Relaxed structures from a DFT study of the gas-phase silylation Ta(CH3)3Cl2 + Si2H6 → Ta(SiH3)(CH3)3Cl + SiH3Cl

They can include metastable forms and fragments. Learned potentials proposed many of the starting structures.

A free molecule (3 C, 1 Cl, 12 H, 1 Si and 1 Ta atoms, singlet), relaxed in ωB97X-D3(BJ):
18
pbc="F F F"
Ta 0.301 0.776 0.049
C 0.901 -0.281 1.833
H 0.428 0.225 2.694
H 1.989 -0.072 1.885
H 0.745 -1.362 1.954
C -1.008 0.683 -1.664
H -0.387 1.128 -2.469
H -1.429 -0.264 -2.03
H -1.849 1.375 -1.477
C 1.807 -0.26 -1.058
H 1.944 0.172 -2.063
H 2.778 -0.249 -0.534
H 1.486 -1.311 -1.172
Cl 0.495 3.006 0.558
Si -1.751 -0.602 0.79
H -1.412 -1.951 0.233
H -3.076 -0.225 0.214
H -1.962 -0.787 2.256

The reactants' complex (3 C, 2 Cl, 15 H, 2 Si and 1 Ta atoms, singlet), relaxed in ωB97X-D3(BJ):
23
pbc="F F F"
Ta -0.213 -0.799 -1.299
C 1.916 -0.641 -1.469
H 2.215 0.35 -1.846
H 2.224 -1.392 -2.22
H 2.442 -0.847 -0.526
C -1.484 0.787 -0.621
H -1.118 1.767 -0.968
H -2.475 0.619 -1.083
H -1.61 0.809 0.471
C -1.135 -2.628 -1.918
H -1.405 -2.642 -2.983
H -0.445 -3.463 -1.707
H -2.044 -2.787 -1.311
Cl -0.39 0.061 -3.452
Cl -0.044 -1.69 0.845
Si 0.967 2.166 1.67
H 1.299 1.335 0.484
H 2.236 2.737 2.197
H 0.095 3.285 1.222
Si -0.086 0.93 3.341
H -0.267 1.818 4.523
H 0.748 -0.231 3.744
H -1.424 0.455 2.905
